Relaxed crystal structures

Bi2Si2O7 (C2/m), relaxed in r2SCANh:
{"group": "C2/m", "cell": {"a": 7.076, "b": 9.252, "c": 4.699, "beta": 99.95}, "sites": [["Bi", "4g", 0, 0.3064, 0], ["Si", "4i", 0.2188, 0, 0.4292], ["O", "2c", 0, 0, 0.5], ["O", "4i", 0.3689, 0, 0.7373], ["O", "8j", 0.2516, 0.1453, 0.252]]}

Bi7GaSi8O28 (C2), relaxed in r2SCANh:
{"group": "C2", "cell": {"a": 12.554, "b": 8.963, "c": 10.696, "beta": 106.43}, "sites": [["Bi", "2a", 0, 0, 0], ["Bi", "2a", 0, 0.3907, 0], ["Bi", "2b", 0, 0.8639, 0.5], ["Bi", "4c", 0.2471, 0.3771, 0.7417], ["Bi", "4c", 0.2471, 0.9785, 0.7501], ["Ga", "2b", 0, 0.4801, 0.5], ["Si", "4c", 0.0046, 0.6841, 0.2229], ["Si", "4c", 0.0111, 0.18, 0.2983], ["Si", "4c", 0.2355, 0.6592, 0.5273], ["Si", "4c", 0.2497, 0.1898, 0.0302], ["O", "4c", 0.0005, 0.1906, 0.1407], ["O", "4c", 0.0037, 0.665, 0.6291], ["O", "4c", 0.0264, 0.3328, 0.6439], ["O", "4c", 0.064, 0.5396, 0.1834], ["O", "4c", 0.065, 0.0398, 0.6847], ["O", "4c", 0.0707, 0.8366, 0.2061], ["O", "4c", 0.1213, 0.6979, 0.8778], ["O", "4c", 0.1415, 0.1326, 0.3697], ["O", "4c", 0.1618, 0.5128, 0.5398], ["O", "4c", 0.1857, 0.8144, 0.5603], ["O", "4c", 0.1875, 0.0474, 0.0706], ["O", "4c", 0.1889, 0.3438, 0.0476], ["O", "4c", 0.2489, 0.673, 0.3803], ["O", "4c", 0.2495, 0.1798, 0.8776]]}

Bi8ZrSi7O28 (Cm), relaxed in r2SCANh:
{"group": "Cm", "cell": {"a": 12.894, "b": 9.244, "c": 10.94, "beta": 107.53}, "sites": [["Bi", "4b", 0, 0.1891, 0], ["Bi", "4b", 0.0007, 0.3045, 0.4836], ["Bi", "4b", 0.2388, 0.2039, 0.7553], ["Bi", "4b", 0.2501, 0.306, 0.2485], ["Zr", "2a", 0.4771, 0, 0.7686], ["Si", "2a", 0.0015, 0, 0.2837], ["Si", "2a", 0.2503, 0, 0.0292], ["Si", "2a", 0.2558, 0, 0.4709], ["Si", "2a", 0.5042, 0, 0.2078], ["Si", "2a", 0.7452, 0, 0.5302], ["Si", "2a", 0.7557, 0, 0.974], ["Si", "2a", 0.9951, 0, 0.7137], ["O", "2a", 0.0022, 0, 0.8676], ["O", "2a", 0.0111, 0, 0.1373], ["O", "2a", 0.1241, 0, 0.39], ["O", "2a", 0.2451, 0, 0.8761], ["O", "2a", 0.2713, 0, 0.6285], ["O", "2a", 0.3806, 0, 0.1089], ["O", "2a", 0.4967, 0, 0.3543], ["O", "2a", 0.4993, 0, 0.6008], ["O", "2a", 0.6301, 0, 0.8816], ["O", "2a", 0.7535, 0, 0.1226], ["O", "2a", 0.7525, 0, 0.3826], ["O", "2a", 0.8668, 0, 0.6315], ["O", "4b", 0.0519, 0.1455, 0.6806], ["O", "4b", 0.0663, 0.3549, 0.1854], ["O", "4b", 0.1848, 0.3535, 0.5552], ["O", "4b", 0.193, 0.1456, 0.0599], ["O", "4b", 0.3118, 0.145, 0.4352], ["O", "4b", 0.3162, 0.3557, 0.9457], ["O", "4b", 0.4178, 0.179, 0.8121], ["O", "4b", 0.4375, 0.3547, 0.3017]]}

YBi7Si8O28 (C2), relaxed in r2SCANh:
{"group": "C2", "cell": {"a": 12.694, "b": 9.224, "c": 10.698, "beta": 106.38}, "sites": [["Y", "2a", 0, 0, 0], ["Bi", "2a", 0, 0.3841, 0], ["Bi", "2b", 0, 0.523, 0.5], ["Bi", "2b", 0, 0.9093, 0.5], ["Bi", "4c", 0.2491, 0.5084, 0.2494], ["Bi", "4c", 0.2495, 0.8972, 0.2479], ["Si", "4c", 0.0006, 0.6967, 0.7879], ["Si", "4c", 0.0028, 0.2111, 0.7163], ["Si", "4c", 0.2453, 0.1907, 0.033], ["Si", "4c", 0.2482, 0.7129, 0.5328], ["O", "4c", 0, 0.1989, 0.8672], ["O", "4c", 0.0025, 0.7085, 0.3661], ["O", "4c", 0.0479, 0.843, 0.1654], ["O", "4c", 0.0589, 0.0657, 0.6797], ["O", "4c", 0.0672, 0.5534, 0.193], ["O", "4c", 0.0692, 0.3562, 0.6959], ["O", "4c", 0.1237, 0.2221, 0.3777], ["O", "4c", 0.129, 0.6761, 0.8724], ["O", "4c", 0.1815, 0.0429, 0.0497], ["O", "4c", 0.1866, 0.3341, 0.0686], ["O", "4c", 0.1874, 0.5722, 0.5706], ["O", "4c", 0.1887, 0.8628, 0.5538], ["O", "4c", 0.248, 0.7031, 0.3797], ["O", "4c", 0.2499, 0.2033, 0.8816]]}

PbBi8Si7O28 (Cm), relaxed in r2SCAN:
{"group": "Cm", "cell": {"a": 12.942, "b": 9.281, "c": 10.908, "beta": 106.96}, "sites": [["Pb", "2a", 0, 0, 0], ["Bi", "4b", 0.0225, 0.1958, 0.7098], ["Bi", "4b", 0.0257, 0.3108, 0.2256], ["Bi", "4b", 0.2589, 0.2953, 0.9781], ["Bi", "4b", 0.2739, 0.1941, 0.4736], ["Si", "2a", 0.0294, 0, 0.4342], ["Si", "2a", 0.2688, 0, 0.7578], ["Si", "2a", 0.2844, 0, 0.1993], ["Si", "2a", 0.5185, 0, 0.9378], ["Si", "2a", 0.525, 0, 0.5081], ["Si", "2a", 0.7775, 0, 0.2559], ["Si", "2a", 0.777, 0, 0.6955], ["O", "2a", 0.0205, 0, 0.5808], ["O", "2a", 0.0235, 0, 0.8246], ["O", "2a", 0.1654, 0, 0.0953], ["O", "2a", 0.2747, 0, 0.346], ["O", "2a", 0.2758, 0, 0.6095], ["O", "2a", 0.3905, 0, 0.8581], ["O", "2a", 0.5291, 0, 0.0932], ["O", "2a", 0.5356, 0, 0.361], ["O", "2a", 0.6472, 0, 0.6119], ["O", "2a", 0.7734, 0, 0.1024], ["O", "2a", 0.7851, 0, 0.8518], ["O", "2a", 0.9072, 0, 0.3342], ["O", "4b", 0.0756, 0.3558, 0.9027], ["O", "4b", 0.091, 0.1455, 0.4117], ["O", "4b", 0.2088, 0.147, 0.7833], ["O", "4b", 0.2201, 0.3548, 0.2873], ["O", "4b", 0.3344, 0.355, 0.6618], ["O", "4b", 0.3466, 0.1449, 0.1757], ["O", "4b", 0.441, 0.3066, 0.0292], ["O", "4b", 0.461, 0.1451, 0.5262]]}

Bi7Si8BO28 (C2), relaxed in r2SCANh:
{"group": "C2", "cell": {"a": 12.059, "b": 9.598, "c": 10.527, "beta": 105.97}, "sites": [["Bi", "2a", 0, 0, 0], ["Bi", "2a", 0, 0.3851, 0], ["Bi", "2b", 0, 0.9399, 0.5], ["Bi", "4c", 0.2216, 0.3844, 0.7316], ["Bi", "4c", 0.2465, 0.5113, 0.2459], ["Si", "4c", 0.0098, 0.7144, 0.227], ["Si", "4c", 0.0177, 0.1893, 0.2808], ["Si", "4c", 0.2244, 0.7009, 0.5312], ["Si", "4c", 0.2497, 0.2004, 0.0346], ["B", "2b", 0, 0.6462, 0.5], ["O", "4c", 0.0004, 0.7364, 0.6188], ["O", "4c", 0.0048, 0.1975, 0.1225], ["O", "4c", 0.0372, 0.3267, 0.6774], ["O", "4c", 0.0524, 0.0502, 0.701], ["O", "4c", 0.0627, 0.5649, 0.205], ["O", "4c", 0.0787, 0.8478, 0.1958], ["O", "4c", 0.1194, 0.5877, 0.5357], ["O", "4c", 0.1188, 0.7174, 0.8737], ["O", "4c", 0.1561, 0.1592, 0.3567], ["O", "4c", 0.1862, 0.3389, 0.0668], ["O", "4c", 0.1914, 0.8615, 0.5532], ["O", "4c", 0.1984, 0.0521, 0.0636], ["O", "4c", 0.245, 0.1929, 0.6111], ["O", "4c", 0.2448, 0.2073, 0.8765]]}

LaBi7Si8O28 (C2), relaxed in r2SCANh:
{"group": "C2", "cell": {"a": 12.729, "b": 9.312, "c": 10.737, "beta": 106.16}, "sites": [["La", "2a", 0, 0, 0], ["Bi", "2a", 0, 0.3936, 0], ["Bi", "2b", 0, 0.5246, 0.5], ["Bi", "2b", 0, 0.91, 0.5], ["Bi", "4c", 0.2469, 0.4022, 0.7473], ["Bi", "4c", 0.2493, 0.5172, 0.2493], ["Si", "4c", 0.0016, 0.2146, 0.7151], ["Si", "4c", 0.0037, 0.7057, 0.2172], ["Si", "4c", 0.2478, 0.715, 0.534], ["Si", "4c", 0.2495, 0.2055, 0.0347], ["O", "4c", 0.0002, 0.7137, 0.6318], ["O", "4c", 0.0012, 0.2141, 0.8668], ["O", "4c", 0.0588, 0.0674, 0.6865], ["O", "4c", 0.063, 0.8481, 0.1829], ["O", "4c", 0.0648, 0.3565, 0.6855], ["O", "4c", 0.0656, 0.56, 0.1958], ["O", "4c", 0.1218, 0.7069, 0.8782], ["O", "4c", 0.1253, 0.2192, 0.3756], ["O", "4c", 0.1868, 0.5729, 0.5661], ["O", "4c", 0.1879, 0.3468, 0.0677], ["O", "4c", 0.1877, 0.8619, 0.5579], ["O", "4c", 0.1921, 0.0581, 0.061], ["O", "4c", 0.2488, 0.2106, 0.8813], ["O", "4c", 0.2496, 0.709, 0.3818]]}

Bi7AlSi8O28 (C2), relaxed in r2SCANh:
{"group": "C2", "cell": {"a": 12.537, "b": 8.908, "c": 10.676, "beta": 106.34}, "sites": [["Bi", "2a", 0, 0, 0], ["Bi", "2a", 0, 0.3913, 0], ["Bi", "2b", 0, 0.8655, 0.5], ["Bi", "4c", 0.2463, 0.9772, 0.7502], ["Bi", "4c", 0.2483, 0.3775, 0.7401], ["Al", "2b", 0, 0.4823, 0.5], ["Si", "4c", 0.0047, 0.6816, 0.2254], ["Si", "4c", 0.0131, 0.1831, 0.3008], ["Si", "4c", 0.2338, 0.6578, 0.5272], ["Si", "4c", 0.2499, 0.689, 0.9697], ["O", "4c", 0.0003, 0.1917, 0.1419], ["O", "4c", 0.0041, 0.6597, 0.627], ["O", "4c", 0.0201, 0.3367, 0.6377], ["O", "4c", 0.064, 0.0434, 0.681], ["O", "4c", 0.0654, 0.538, 0.1848], ["O", "4c", 0.07, 0.8364, 0.2093], ["O", "4c", 0.1212, 0.6957, 0.8762], ["O", "4c", 0.1437, 0.1306, 0.3681], ["O", "4c", 0.1578, 0.5133, 0.5397], ["O", "4c", 0.1857, 0.8164, 0.558], ["O", "4c", 0.1871, 0.0461, 0.0706], ["O", "4c", 0.1888, 0.3436, 0.0472], ["O", "4c", 0.2486, 0.671, 0.3805], ["O", "4c", 0.2493, 0.6795, 0.1222]]}

Bi8SnSi7O28 (Cm), relaxed in r2SCANh:
{"group": "Cm", "cell": {"a": 12.87, "b": 9.241, "c": 10.889, "beta": 106.94}, "sites": [["Bi", "4b", 0, 0.1901, 0], ["Bi", "4b", 0.0015, 0.3041, 0.5139], ["Bi", "4b", 0.2509, 0.1941, 0.7514], ["Bi", "4b", 0.2615, 0.2995, 0.2479], ["Sn", "2a", 0.5165, 0, 0.2255], ["Si", "2a", 0.0002, 0, 0.7173], ["Si", "2a", 0.0053, 0, 0.2863], ["Si", "2a", 0.2417, 0, 0.0263], ["Si", "2a", 0.2556, 0, 0.4688], ["Si", "2a", 0.4964, 0, 0.7901], ["Si", "2a", 0.7473, 0, 0.5302], ["Si", "2a", 0.7491, 0, 0.9694], ["O", "2a", 0.1333, 0, 0.369], ["O", "2a", 0.2484, 0, 0.6171], ["O", "2a", 0.2477, 0, 0.8782], ["O", "2a", 0.365, 0, 0.122], ["O", "2a", 0.5016, 0, 0.3956], ["O", "2a", 0.5048, 0, 0.6429], ["O", "2a", 0.6193, 0, 0.8894], ["O", "2a", 0.7402, 0, 0.3746], ["O", "2a", 0.7542, 0, 0.123], ["O", "2a", 0.8771, 0, 0.6149], ["O", "2a", 0.9916, 0, 0.865], ["O", "2a", 0.9984, 0, 0.1321], ["O", "4b", 0.0636, 0.1454, 0.6973], ["O", "4b", 0.0802, 0.3233, 0.1899], ["O", "4b", 0.1809, 0.1449, 0.0531], ["O", "4b", 0.1893, 0.3549, 0.5627], ["O", "4b", 0.3068, 0.3545, 0.9385], ["O", "4b", 0.3163, 0.1465, 0.4438], ["O", "4b", 0.4342, 0.1453, 0.8127], ["O", "4b", 0.4475, 0.3549, 0.3191]]}

Bi8GeSi7O28 (Cm), relaxed in r2SCANh:
{"group": "Cm", "cell": {"a": 12.764, "b": 9.244, "c": 10.796, "beta": 106.38}, "sites": [["Bi", "4b", 0, 0.1926, 0], ["Bi", "4b", 0.0015, 0.3051, 0.5056], ["Bi", "4b", 0.2508, 0.1939, 0.7506], ["Bi", "4b", 0.2552, 0.3045, 0.25], ["Ge", "2a", 0.5063, 0, 0.2193], ["Si", "2a", 0.0013, 0, 0.2846], ["Si", "2a", 0.0019, 0, 0.7171], ["Si", "2a", 0.2446, 0, 0.0303], ["Si", "2a", 0.2541, 0, 0.4676], ["Si", "2a", 0.4978, 0, 0.7858], ["Si", "2a", 0.7485, 0, 0.5322], ["Si", "2a", 0.7512, 0, 0.9677], ["O", "2a", 0.1288, 0, 0.3728], ["O", "2a", 0.2485, 0, 0.8798], ["O", "2a", 0.2498, 0, 0.6181], ["O", "2a", 0.3702, 0, 0.1232], ["O", "2a", 0.5022, 0, 0.3795], ["O", "2a", 0.5026, 0, 0.6356], ["O", "2a", 0.623, 0, 0.8808], ["O", "2a", 0.7484, 0, 0.3793], ["O", "2a", 0.7527, 0, 0.1206], ["O", "2a", 0.8763, 0, 0.6216], ["O", "2a", 0.9974, 0, 0.8676], ["O", "2a", 0.9996, 0, 0.1317], ["O", "4b", 0.0635, 0.1454, 0.6919], ["O", "4b", 0.0696, 0.3435, 0.1892], ["O", "4b", 0.1841, 0.1454, 0.0582], ["O", "4b", 0.1887, 0.3546, 0.5617], ["O", "4b", 0.3106, 0.3545, 0.9384], ["O", "4b", 0.3149, 0.1458, 0.4409], ["O", "4b", 0.4363, 0.1453, 0.8115], ["O", "4b", 0.4416, 0.3548, 0.3145]]}
